Relaxed point defects in Mg3Sn3Al2Ga8P16 (Pmn21)

Each is one defect in a periodic cell, named by the atoms that it adds and removes. Nearby atoms may have rearranged, and its site needn't be the most stable one. Unless it was free, the lattice is the bulk crystal's, which may come from another functional.

Sn in place of one Al atom (Al15Ga64Mg24P128Sn25, charge +1), relaxed in r2SCAN:
256
Lattice="-7.889 0 12.9861 -7.889 0 -12.9861 0 -27.4649 0" pbc="T T T"
Mg -7.891 -8.085 -12.974
P -7.892 -14.821 -10.58
P -7.903 -21.683 -10.461
P -7.89 -8.2 -10.467
P -7.889 -1.204 -10.464
Sn -7.93 -26.273 -9.711
Ga -9.857 -22.839 -9.719
Ga -5.943 -22.792 -9.709
Sn -7.893 -19.253 -9.718
Ga -9.849 -15.894 -9.74
Ga -5.935 -15.893 -9.742
Ga -7.892 -12.615 -9.749
Sn -7.891 -5.778 -9.738
Al -9.855 -2.361 -9.742
Al -5.931 -2.362 -9.732
P -9.853 -22.924 -7.364
P -5.932 -22.918 -7.359
P -9.824 -9.372 -7.366
P -5.956 -9.372 -7.367
P -9.841 -2.438 -7.379
P -5.937 -2.436 -7.371
P -9.873 -15.919 -7.332
P -5.91 -15.92 -7.333
P -7.89 -12.62 -7.333
P -7.895 -26.19 -7.208
P -7.892 -19.239 -7.205
P -7.888 -5.687 -7.225
Al -9.883 -25.113 -6.491
Al -5.903 -25.115 -6.493
Sn -3.946 -21.683 -6.481
Mg -7.897 -21.645 -6.486
Ga -9.854 -18.124 -6.482
Ga -5.931 -18.125 -6.481
Ga -7.891 -14.844 -6.504
Ga -9.878 -11.562 -6.498
Ga -5.903 -11.562 -6.498
Sn -11.835 -8.194 -6.481
Sn -3.946 -8.194 -6.481
Mg -7.89 -8.084 -6.483
Ga -9.878 -4.628 -6.493
Ga -5.901 -4.628 -6.487
Mg -7.891 -1.156 -6.489
Sn -3.946 -1.234 -6.49
P -9.873 -25.023 -4.127
P -5.902 -25.026 -4.13
P -9.902 -18.085 -4.116
P -5.881 -18.088 -4.115
P -11.835 -14.838 -4.086
P -7.89 -14.818 -4.088
P -3.948 -14.838 -4.087
P -9.854 -11.539 -4.089
P -5.928 -11.539 -4.089
P -9.871 -4.543 -4.132
P -5.908 -4.541 -4.127
P -11.832 -21.771 -3.983
P -3.95 -21.775 -3.966
P -7.891 -21.683 -3.974
P -11.835 -8.219 -3.966
P -7.89 -8.199 -3.976
P -3.946 -8.219 -3.966
P -11.832 -1.293 -3.992
P -3.947 -1.281 -3.978
P -7.888 -1.195 -3.972
Mg -11.823 -26.339 -3.316
Mg -3.955 -26.326 -3.257
Sn -7.887 -26.246 -3.251
Ga -9.847 -15.891 -3.251
Ga -11.835 -12.61 -3.257
Ga -7.891 -12.613 -3.256
Ga -3.948 -12.611 -3.257
Mg -11.833 -5.812 -3.252
Mg -3.946 -5.812 -3.252
Al -9.844 -2.359 -3.257
Ga -9.846 -22.836 -3.247
Ga -5.938 -22.841 -3.237
Mg -11.837 -19.371 -3.241
Mg -3.948 -19.374 -3.23
Sn -7.893 -19.26 -3.23
Ga -5.935 -15.894 -3.25
Ga -13.796 -9.33 -3.24
Ga -9.874 -9.33 -3.24
Ga -5.907 -9.33 -3.24
Ga -1.986 -9.33 -3.24
Sn -7.89 -5.776 -3.248
Al -5.932 -2.356 -3.246
P -9.861 -22.92 -0.883
P -5.931 -22.927 -0.876
P -1.973 -22.925 -0.876
P -13.839 -22.786 -0.917
P -13.846 -9.371 -0.873
P -9.824 -9.371 -0.872
P -5.956 -9.372 -0.873
P -1.936 -9.371 -0.873
P -13.824 -2.444 -0.894
P -9.827 -2.45 -0.889
P -5.937 -2.44 -0.881
P -1.968 -2.446 -0.889
P -11.723 -26.329 -0.78
P -13.799 -15.916 -0.841
P -9.871 -15.914 -0.842
P -5.91 -15.92 -0.84
P -1.985 -15.916 -0.841
P -11.835 -12.637 -0.841
P -7.89 -12.618 -0.84
P -3.947 -12.638 -0.841
P -3.958 -26.28 -0.737
P -7.881 -26.193 -0.734
P -3.948 -19.261 -0.722
P -11.832 -19.243 -0.729
P -7.892 -19.241 -0.715
P -11.833 -5.776 -0.738
P -3.948 -5.778 -0.738
P -7.886 -5.692 -0.733
Sn -13.788 -25.109 -0.001
Al -9.827 -25.093 0.02
Al -5.902 -25.115 0.001
Al -2.039 -25.101 0.01
Sn -3.958 -21.682 0.008
Sn -11.802 -21.648 0.02
Mg -7.89 -21.649 -0.001
Mg -0.063 -21.607 0.024
Ga -13.822 -18.118 0.012
Ga -9.844 -18.115 0.011
Ga -5.933 -18.126 0.012
Ga -1.968 -18.118 0.012
Ga -11.836 -14.839 -0.009
Ga -7.889 -14.842 -0.011
Ga -3.948 -14.84 -0.008
Ga -13.793 -11.561 -0.004
Ga -9.878 -11.562 -0.004
Ga -5.903 -11.561 -0.004
Ga -1.99 -11.562 -0.004
Sn -11.835 -8.196 0.013
Sn -3.946 -8.196 0.013
Mg -7.889 -8.087 0.012
Ga -13.791 -4.636 0.005
Ga -9.872 -4.639 0.006
Ga -5.902 -4.629 0.005
Ga -1.992 -4.635 0.003
Sn -11.823 -1.288 0.009
Mg -7.884 -1.151 0.002
Sn -3.95 -1.232 0.002
Mg -0.009 -1.209 0.013
P -9.873 -25.025 2.373
P -5.9 -25.03 2.365
P -1.991 -25.026 2.37
P -13.769 -18.088 2.377
P -9.902 -18.086 2.376
P -5.883 -18.089 2.377
P -2.015 -18.088 2.378
P -11.837 -14.84 2.407
P -7.891 -14.82 2.405
P -3.946 -14.84 2.408
P -13.816 -11.54 2.405
P -9.855 -11.539 2.405
P -5.928 -11.538 2.405
P -1.966 -11.54 2.405
P -13.798 -4.541 2.365
P -9.871 -4.544 2.365
P -5.908 -4.54 2.364
P -1.982 -4.544 2.362
P -13.775 -25.039 2.501
P -11.833 -21.774 2.527
P -3.95 -21.779 2.523
P -7.891 -21.688 2.514
P -11.835 -8.22 2.527
P -7.89 -8.198 2.52
P -3.946 -8.219 2.527
P -11.834 -1.29 2.513
P -3.945 -1.276 2.514
P -7.89 -1.194 2.518
Mg -3.951 -26.323 3.249
Ga -9.848 -15.893 3.243
Ga -5.935 -15.894 3.242
Ga -11.836 -12.612 3.236
Ga -7.891 -12.614 3.238
Ga -3.948 -12.612 3.236
Mg -11.834 -5.813 3.242
Sn -7.888 -5.775 3.248
Mg -3.946 -5.811 3.241
Al -9.841 -2.36 3.245
Al -5.931 -2.355 3.242
Mg -11.78 -26.357 3.272
Sn -7.88 -26.25 3.252
Ga -9.842 -22.837 3.262
Ga -5.939 -22.844 3.257
Mg -11.834 -19.368 3.267
Mg -3.949 -19.377 3.259
Sn -7.893 -19.264 3.26
Ga -13.796 -9.331 3.253
Ga -9.874 -9.33 3.254
Ga -5.907 -9.329 3.254
Ga -1.986 -9.33 3.253
P -9.858 -22.922 5.618
P -5.93 -22.924 5.62
P -9.824 -9.372 5.62
P -5.956 -9.372 5.62
P -9.846 -2.437 5.608
P -5.935 -2.439 5.606
P -9.873 -15.919 5.651
P -5.91 -15.92 5.651
P -11.835 -12.639 5.651
P -7.891 -12.621 5.653
P -3.946 -12.639 5.651
P -11.839 -26.278 5.773
P -3.947 -26.272 5.772
P -7.893 -26.183 5.768
P -11.837 -19.263 5.773
P -3.947 -19.258 5.766
P -7.893 -19.239 5.775
P -11.835 -5.775 5.754
P -3.945 -5.776 5.754
P -7.891 -5.687 5.762
Al -9.885 -25.113 6.484
Al -5.903 -25.115 6.491
Sn -3.947 -21.681 6.485
Mg -7.895 -21.647 6.481
Ga -9.853 -18.125 6.502
Ga -5.933 -18.126 6.499
Ga -11.836 -14.841 6.484
Ga -7.891 -14.845 6.482
Ga -3.947 -14.841 6.484
Ga -9.878 -11.563 6.488
Ga -5.903 -11.562 6.488
Mg -7.89 -8.084 6.503
Ga -9.879 -4.628 6.494
Ga -5.902 -4.629 6.492
Mg -7.89 -1.152 6.474
Sn -3.945 -1.233 6.48
P -9.897 -25.023 8.85
P -5.903 -25.03 8.872
P -9.906 -18.085 8.868
P -5.881 -18.085 8.866
P -7.892 -14.819 8.899
P -9.856 -11.54 8.897
P -5.927 -11.539 8.898
P -9.872 -4.544 8.855
P -5.908 -4.545 8.853
P -7.907 -21.679 8.999
P -7.891 -8.201 9.011
P -7.892 -1.211 8.997
Sn -7.911 -26.259 9.675
Ga -9.853 -22.839 9.747
Ga -5.943 -22.821 9.689
Sn -7.893 -19.255 9.749
Ga -9.85 -15.892 9.735
Ga -5.935 -15.891 9.734
Ga -7.892 -12.613 9.73
Sn -7.89 -5.778 9.737
Al -9.855 -2.361 9.732
Al -5.928 -2.361 9.724
P -7.891 -12.618 12.146
P -7.993 -26.255 12.211
P -7.893 -19.225 12.265
P -7.89 -5.688 12.252
Ga -7.893 -14.842 12.976

Al in place of one Sn atom (Al17Ga64Mg24P128Sn23, charge -1), relaxed in r2SCAN:
256
Lattice="-7.889 0 12.9861 -7.889 0 -12.9861 0 -27.4649 0" pbc="T T T"
Mg -7.89 -21.675 -12.982
Mg -7.889 -8.071 -12.977
Mg -7.89 -1.123 -12.917
P -7.89 -14.822 -10.582
P -7.89 -21.707 -10.473
P -7.89 -8.184 -10.468
P -7.89 -1.061 -10.414
Ga -9.844 -22.911 -9.761
Ga -5.936 -22.91 -9.761
Ga -7.89 -12.616 -9.751
Al -9.8 -2.295 -9.759
Al -5.98 -2.295 -9.759
Al -7.89 -26.229 -9.735
Sn -7.89 -19.299 -9.733
Ga -9.846 -15.907 -9.747
Ga -5.934 -15.907 -9.747
Sn -7.89 -5.747 -9.744
P -7.89 -26.168 -7.354
P -9.856 -22.935 -7.387
P -5.924 -22.935 -7.388
P -9.825 -9.37 -7.365
P -5.953 -9.37 -7.366
P -9.84 -2.423 -7.383
P -5.941 -2.423 -7.383
P -9.87 -15.931 -7.336
P -5.909 -15.931 -7.335
P -7.889 -12.625 -7.333
P -7.89 -19.254 -7.213
P -7.89 -5.681 -7.226
Al -9.836 -25.139 -6.526
Al -5.944 -25.139 -6.526
Mg -7.89 -21.678 -6.513
Sn -3.95 -21.714 -6.499
Ga -9.853 -18.148 -6.492
Ga -5.927 -18.148 -6.491
Ga -7.89 -14.856 -6.507
Ga -9.878 -11.562 -6.5
Ga -5.902 -11.562 -6.501
Sn -11.834 -8.18 -6.483
Sn -3.945 -8.18 -6.483
Mg -7.889 -8.073 -6.488
Ga -9.874 -4.601 -6.497
Ga -5.906 -4.601 -6.497
Mg -7.89 -1.08 -6.539
P -5.901 -25.038 -4.15
P -9.88 -25.038 -4.15
P -9.901 -18.098 -4.121
P -5.879 -18.098 -4.12
P -11.834 -14.844 -4.086
P -7.889 -14.822 -4.088
P -3.945 -14.844 -4.086
P -9.853 -11.536 -4.088
P -5.925 -11.535 -4.089
P -9.875 -4.533 -4.132
P -5.905 -4.533 -4.132
P -11.839 -21.786 -3.982
P -3.942 -21.786 -3.982
P -7.89 -21.702 -3.991
P -11.834 -8.212 -3.964
P -7.89 -8.189 -3.978
P -3.945 -8.212 -3.964
P -11.838 -1.275 -3.988
P -3.942 -1.275 -3.988
P -7.89 -1.188 -4
Mg -11.834 -26.316 -3.253
Mg -3.947 -26.316 -3.253
Sn -7.89 -26.241 -3.258
Ga -9.852 -22.859 -3.253
Ga -5.929 -22.86 -3.253
Ga -9.846 -15.908 -3.253
Ga -5.933 -15.908 -3.253
Ga -11.834 -12.615 -3.26
Ga -7.89 -12.616 -3.258
Ga -3.945 -12.615 -3.261
Sn -7.89 -5.755 -3.25
Al -9.845 -2.335 -3.262
Al -5.935 -2.335 -3.262
Ga -1.962 -22.862 -3.232
Mg -11.834 -19.395 -3.236
Mg -3.945 -19.395 -3.236
Sn -7.89 -19.288 -3.24
Ga -13.798 -9.321 -3.242
Ga -9.871 -9.321 -3.241
Ga -5.909 -9.321 -3.241
Ga -1.981 -9.321 -3.241
Mg -11.834 -5.796 -3.247
Mg -3.946 -5.796 -3.247
P -13.819 -22.943 -0.873
P -9.851 -22.933 -0.888
P -5.929 -22.934 -0.889
P -1.962 -22.943 -0.873
P -13.844 -9.369 -0.872
P -9.826 -9.367 -0.871
P -5.953 -9.367 -0.871
P -1.934 -9.368 -0.872
P -13.837 -2.414 -0.881
P -9.847 -2.425 -0.894
P -5.934 -2.425 -0.894
P -1.943 -2.414 -0.881
P -13.798 -15.932 -0.841
P -9.871 -15.932 -0.841
P -5.909 -15.931 -0.841
P -1.982 -15.932 -0.841
P -11.835 -12.644 -0.842
P -7.89 -12.622 -0.84
P -3.944 -12.644 -0.842
P -11.846 -26.265 -0.734
P -3.935 -26.265 -0.734
P -7.89 -26.186 -0.74
P -11.835 -19.279 -0.727
P -7.89 -19.253 -0.721
P -3.945 -19.279 -0.727
P -11.84 -5.759 -0.733
P -3.941 -5.759 -0.733
P -7.89 -5.68 -0.735
Al -13.807 -25.13 0.047
Al -9.882 -25.125 -0.006
Al -5.898 -25.125 -0.006
Al -1.974 -25.13 0.047
Sn -11.837 -21.714 0.003
Mg -7.89 -21.67 -0.008
Sn -3.944 -21.714 0.003
Ga -13.816 -18.148 0.009
Ga -9.854 -18.148 0.006
Ga -5.926 -18.147 0.006
Ga -1.964 -18.148 0.008
Ga -11.835 -14.852 -0.011
Ga -7.89 -14.853 -0.014
Ga -3.945 -14.852 -0.011
Ga -13.791 -11.561 -0.007
Ga -9.879 -11.56 -0.007
Ga -5.9 -11.56 -0.007
Ga -1.988 -11.56 -0.007
Sn -11.836 -8.176 0.01
Sn -3.944 -8.176 0.01
Mg -7.889 -8.073 0.009
Ga -13.797 -4.594 0.014
Ga -9.875 -4.606 -0.001
Ga -5.905 -4.606 -0.001
Ga -1.983 -4.595 0.013
Sn -11.836 -1.211 0
Sn -3.944 -1.211 -0.001
Mg -7.89 -1.141 -0.009
P -13.904 -25.094 2.391
P -1.877 -25.094 2.391
P -9.89 -25.045 2.361
P -5.891 -25.045 2.361
P -13.771 -18.097 2.376
P -9.9 -18.1 2.376
P -5.879 -18.1 2.376
P -2.008 -18.096 2.376
P -11.834 -14.843 2.407
P -7.89 -14.824 2.404
P -3.945 -14.842 2.407
P -13.816 -11.533 2.404
P -9.854 -11.535 2.404
P -5.925 -11.535 2.404
P -1.963 -11.534 2.404
P -13.798 -4.511 2.373
P -9.872 -4.534 2.362
P -5.907 -4.534 2.362
P -1.982 -4.511 2.372
P -11.843 -21.793 2.514
P -3.937 -21.793 2.514
P -7.89 -21.702 2.506
P -11.835 -8.207 2.528
P -7.89 -8.19 2.519
P -3.944 -8.207 2.528
P -11.838 -1.275 2.511
P -3.942 -1.275 2.511
P -7.89 -1.195 2.511
Mg -11.893 -26.299 3.22
Mg -3.888 -26.299 3.22
Sn -7.891 -26.243 3.239
Ga -9.854 -22.857 3.243
Ga -5.926 -22.857 3.242
Ga -9.847 -15.908 3.24
Ga -5.933 -15.908 3.24
Ga -11.836 -12.613 3.232
Ga -7.89 -12.616 3.234
Ga -3.944 -12.613 3.232
Mg -11.841 -5.787 3.241
Sn -7.89 -5.758 3.245
Mg -3.938 -5.787 3.24
Al -9.853 -2.338 3.236
Al -5.927 -2.338 3.236
Mg -11.838 -19.402 3.252
Mg -3.941 -19.402 3.252
Sn -7.89 -19.289 3.258
Ga -13.798 -9.318 3.25
Ga -9.873 -9.32 3.251
Ga -5.906 -9.32 3.251
Ga -1.982 -9.318 3.251
P -9.846 -22.928 5.606
P -5.934 -22.928 5.606
P -9.825 -9.37 5.621
P -5.954 -9.37 5.62
P -9.845 -2.429 5.602
P -5.935 -2.429 5.602
P -9.87 -15.93 5.652
P -5.909 -15.929 5.652
P -11.834 -12.645 5.65
P -7.889 -12.623 5.652
P -3.944 -12.645 5.65
P -11.84 -26.265 5.751
P -3.941 -26.265 5.751
P -7.89 -26.185 5.752
P -11.833 -19.278 5.763
P -7.89 -19.251 5.776
P -3.947 -19.277 5.763
P -11.834 -5.765 5.757
P -3.946 -5.766 5.756
P -7.89 -5.681 5.761
Al -9.882 -25.122 6.479
Al -5.898 -25.123 6.479
Mg -7.89 -21.666 6.496
Sn -3.942 -21.713 6.487
Ga -9.855 -18.146 6.498
Ga -5.925 -18.145 6.498
Ga -11.835 -14.852 6.481
Ga -7.89 -14.853 6.48
Ga -3.945 -14.852 6.481
Ga -9.878 -11.562 6.485
Ga -5.901 -11.562 6.485
Mg -7.889 -8.074 6.502
Ga -9.876 -4.607 6.497
Ga -5.904 -4.608 6.497
Sn -11.838 -1.21 6.48
Sn -3.943 -1.21 6.48
Mg -7.89 -1.14 6.478
P -9.879 -25.036 8.843
P -5.902 -25.036 8.843
P -9.899 -18.099 8.867
P -5.88 -18.099 8.868
P -7.889 -14.824 8.898
P -9.853 -11.536 8.897
P -5.926 -11.536 8.897
P -9.874 -4.53 8.86
P -5.906 -4.531 8.86
P -7.89 -21.704 9.01
P -7.89 -8.185 9.012
P -7.89 -1.19 8.993
Sn -7.891 -26.242 9.74
Ga -9.846 -15.909 9.734
Ga -5.934 -15.909 9.734
Ga -7.89 -12.617 9.727
Sn -7.89 -5.753 9.745
Al -9.842 -2.334 9.738
Al -5.937 -2.335 9.738
Ga -5.929 -22.862 9.754
Sn -7.89 -19.288 9.753
P -7.89 -12.624 12.145
P -7.89 -26.189 12.238
P -7.89 -19.256 12.27
P -7.89 -5.675 12.261
Ga -7.89 -14.855 12.972

Mg in place of one Ga atom (Al16Ga63Mg25P128Sn24, charge -1), relaxed in r2SCAN:
256
Lattice="-7.889 0 12.9861 -7.889 0 -12.9861 0 -27.4649 0" pbc="T T T"
Mg -7.889 -8.081 -12.98
P -7.889 -21.691 -10.475
P -7.889 -14.821 -10.484
P -7.889 -8.195 -10.468
P -7.889 -1.195 -10.47
Sn -7.889 -26.245 -9.742
Ga -9.844 -22.844 -9.736
Ga -5.934 -22.844 -9.737
Sn -7.889 -19.264 -9.737
Ga -9.835 -15.894 -9.719
Ga -5.944 -15.894 -9.719
Ga -7.89 -12.63 -9.715
Sn -7.889 -5.773 -9.738
Al -9.847 -2.345 -9.743
Al -5.931 -2.345 -9.743
P -9.851 -22.926 -7.373
P -5.927 -22.926 -7.374
P -9.826 -9.369 -7.368
P -5.952 -9.369 -7.369
P -9.846 -2.428 -7.378
P -5.932 -2.428 -7.377
P -9.878 -15.933 -7.315
P -5.901 -15.933 -7.315
P -7.889 -12.609 -7.305
P -7.889 -26.187 -7.228
P -7.889 -19.242 -7.216
P -7.889 -5.681 -7.223
Al -9.874 -25.115 -6.499
Al -5.904 -25.115 -6.499
Sn -3.945 -21.693 -6.492
Mg -7.889 -21.649 -6.499
Ga -9.851 -18.138 -6.475
Ga -5.927 -18.138 -6.474
Ga -7.889 -14.85 -6.502
Ga -3.948 -14.846 -6.501
Ga -9.877 -11.56 -6.486
Ga -5.902 -11.56 -6.486
Sn -11.832 -8.186 -6.484
Sn -3.947 -8.186 -6.485
Mg -7.889 -8.082 -6.484
Ga -9.876 -4.615 -6.488
Ga -5.903 -4.615 -6.488
Sn -3.945 -1.215 -6.494
Mg -7.889 -1.143 -6.499
P -9.877 -25.034 -4.135
P -5.901 -25.034 -4.135
P -9.898 -18.098 -4.108
P -5.88 -18.098 -4.108
P -11.825 -14.831 -4.096
P -7.889 -14.818 -4.083
P -3.953 -14.831 -4.096
P -9.857 -11.531 -4.079
P -5.921 -11.531 -4.079
P -9.87 -4.531 -4.127
P -5.908 -4.531 -4.127
P -11.833 -21.783 -3.978
P -3.945 -21.782 -3.978
P -7.889 -21.697 -3.983
P -11.832 -8.207 -3.97
P -7.889 -8.19 -3.974
P -3.946 -8.207 -3.97
P -11.834 -1.272 -3.98
P -3.944 -1.272 -3.98
P -7.889 -1.195 -3.981
Sn -7.889 -26.246 -3.251
Ga -13.791 -15.915 -3.257
Ga -9.845 -15.897 -3.253
Ga -5.934 -15.897 -3.252
Ga -1.987 -15.915 -3.257
Ga -11.839 -12.61 -3.251
Ga -7.889 -12.612 -3.254
Ga -3.94 -12.61 -3.251
Al -9.847 -2.342 -3.251
Al -5.931 -2.343 -3.251
Mg -11.834 -26.315 -3.249
Mg -3.945 -26.315 -3.249
Ga -9.846 -22.848 -3.244
Ga -5.932 -22.847 -3.244
Mg -11.839 -19.383 -3.232
Mg -3.938 -19.383 -3.232
Sn -7.889 -19.279 -3.228
Ga -13.791 -9.325 -3.242
Ga -9.875 -9.322 -3.236
Ga -5.904 -9.322 -3.236
Ga -1.988 -9.325 -3.243
Mg -11.832 -5.801 -3.248
Sn -7.889 -5.766 -3.245
Mg -3.945 -5.801 -3.248
P -13.815 -22.928 -0.878
P -9.845 -22.945 -0.882
P -5.933 -22.945 -0.882
P -1.963 -22.928 -0.877
P -13.696 -15.979 -0.892
P -2.082 -15.979 -0.892
P -9.821 -9.365 -0.87
P -5.957 -9.365 -0.87
P -13.826 -9.343 -0.875
P -1.952 -9.343 -0.875
P -13.823 -2.428 -0.884
P -9.844 -2.421 -0.885
P -5.934 -2.421 -0.885
P -1.955 -2.428 -0.884
P -9.847 -15.928 -0.845
P -5.932 -15.928 -0.845
P -11.842 -12.645 -0.837
P -7.889 -12.62 -0.84
P -3.937 -12.645 -0.837
P -11.835 -26.269 -0.729
P -3.943 -26.269 -0.729
P -7.889 -26.2 -0.736
P -11.819 -19.299 -0.727
P -7.889 -19.258 -0.715
P -3.96 -19.299 -0.726
P -11.825 -5.75 -0.733
P -3.953 -5.75 -0.733
P -7.889 -5.674 -0.729
Al -13.794 -25.116 -0.004
Al -9.871 -25.127 -0.003
Al -5.907 -25.128 -0.003
Al -1.983 -25.116 -0.004
Sn -11.822 -21.712 0.004
Mg -7.889 -21.667 -0.004
Sn -3.957 -21.712 0.004
Ga -13.791 -18.138 -0.015
Ga -9.849 -18.139 0.004
Ga -5.93 -18.139 0.004
Ga -1.988 -18.138 -0.016
Ga -11.816 -14.873 -0.031
Ga -7.89 -14.854 -0.016
Ga -3.963 -14.873 -0.031
Ga -9.885 -11.566 -0.013
Ga -5.893 -11.566 -0.013
Ga -13.812 -11.544 -0.026
Ga -1.967 -11.544 -0.026
Sn -11.824 -8.169 0.01
Sn -3.954 -8.169 0.01
Mg -7.889 -8.075 0.01
Ga -13.791 -4.614 0.006
Ga -9.872 -4.604 0.007
Ga -5.906 -4.604 0.007
Ga -1.987 -4.614 0.006
Sn -11.836 -1.216 -0.001
Sn -3.942 -1.216 -0.001
Mg -7.889 -1.146 0.003
P -13.79 -25.034 2.362
P -9.877 -25.036 2.362
P -5.902 -25.036 2.362
P -1.988 -25.034 2.361
P -13.77 -18.083 2.365
P -9.9 -18.089 2.374
P -5.878 -18.089 2.374
P -2.008 -18.084 2.364
P -11.838 -14.846 2.399
P -7.889 -14.82 2.402
P -3.941 -14.846 2.399
P -13.826 -11.54 2.396
P -9.856 -11.537 2.4
P -5.923 -11.537 2.399
P -1.953 -11.54 2.397
P -13.798 -4.534 2.368
P -9.869 -4.532 2.369
P -5.909 -4.532 2.37
P -1.979 -4.534 2.368
P -11.831 -21.787 2.517
P -3.947 -21.787 2.517
P -7.889 -21.7 2.511
P -11.834 -8.209 2.525
P -7.889 -8.191 2.518
P -3.944 -8.209 2.525
P -11.834 -1.275 2.514
P -3.944 -1.274 2.514
P -7.889 -1.195 2.521
Mg -11.834 -26.317 3.242
Mg -3.944 -26.317 3.242
Sn -7.889 -26.246 3.248
Mg -11.844 -19.381 3.244
Mg -3.934 -19.381 3.244
Sn -7.889 -19.273 3.248
Ga -9.851 -15.891 3.241
Ga -5.928 -15.891 3.241
Ga -11.845 -12.616 3.221
Ga -7.889 -12.615 3.235
Ga -3.935 -12.616 3.221
Ga -13.793 -9.337 3.246
Ga -9.876 -9.327 3.246
Ga -5.903 -9.326 3.246
Ga -1.986 -9.337 3.246
Mg -11.833 -5.803 3.244
Mg -3.944 -5.802 3.244
Al -9.848 -2.344 3.247
Al -5.93 -2.344 3.247
Ga -9.846 -22.848 3.255
Ga -5.932 -22.848 3.255
Sn -7.889 -5.768 3.251
P -9.851 -22.929 5.616
P -5.927 -22.929 5.616
P -11.842 -12.642 5.643
P -3.937 -12.642 5.643
P -9.827 -9.367 5.615
P -5.951 -9.367 5.614
P -9.845 -2.428 5.612
P -5.933 -2.428 5.612
P -9.87 -15.922 5.652
P -5.908 -15.922 5.652
P -7.889 -12.626 5.653
P -11.833 -26.267 5.761
P -3.944 -26.267 5.761
P -7.889 -26.187 5.762
P -11.841 -19.274 5.755
P -7.889 -19.252 5.759
P -3.938 -19.274 5.755
P -11.833 -5.764 5.759
P -3.945 -5.764 5.759
P -7.889 -5.681 5.766
Al -9.875 -25.116 6.491
Al -5.903 -25.116 6.491
Mg -7.889 -21.655 6.493
Sn -3.944 -21.694 6.494
Ga -9.852 -18.141 6.48
Ga -5.926 -18.141 6.481
Ga -7.889 -14.854 6.507
Ga -3.941 -14.846 6.485
Ga -9.885 -11.564 6.477
Ga -5.894 -11.564 6.477
Mg -7.889 -8.083 6.501
Ga -9.876 -4.615 6.5
Ga -5.902 -4.615 6.5
Sn -3.944 -1.215 6.492
Mg -7.889 -1.143 6.491
P -9.9 -18.104 8.841
P -5.878 -18.104 8.842
P -9.878 -25.031 8.856
P -5.9 -25.031 8.856
P -7.889 -14.822 8.918
P -9.859 -11.53 8.881
P -5.919 -11.529 8.88
P -9.87 -4.533 8.862
P -5.908 -4.534 8.862
P -7.889 -21.693 9.006
P -7.889 -8.192 9.01
P -7.889 -1.193 9.009
Sn -7.889 -26.243 9.737
Ga -9.846 -22.843 9.746
Ga -5.933 -22.843 9.746
Sn -7.889 -19.268 9.746
Ga -7.889 -12.589 9.728
Sn -7.889 -5.77 9.742
Al -9.847 -2.344 9.736
Al -5.931 -2.344 9.736
P -7.89 -12.53 12.098
P -7.889 -26.19 12.251
P -7.889 -19.238 12.26
P -7.889 -5.679 12.256
Mg -7.889 -21.644 12.978
Mg -7.889 -14.874 12.97
Mg -7.889 -1.143 12.983
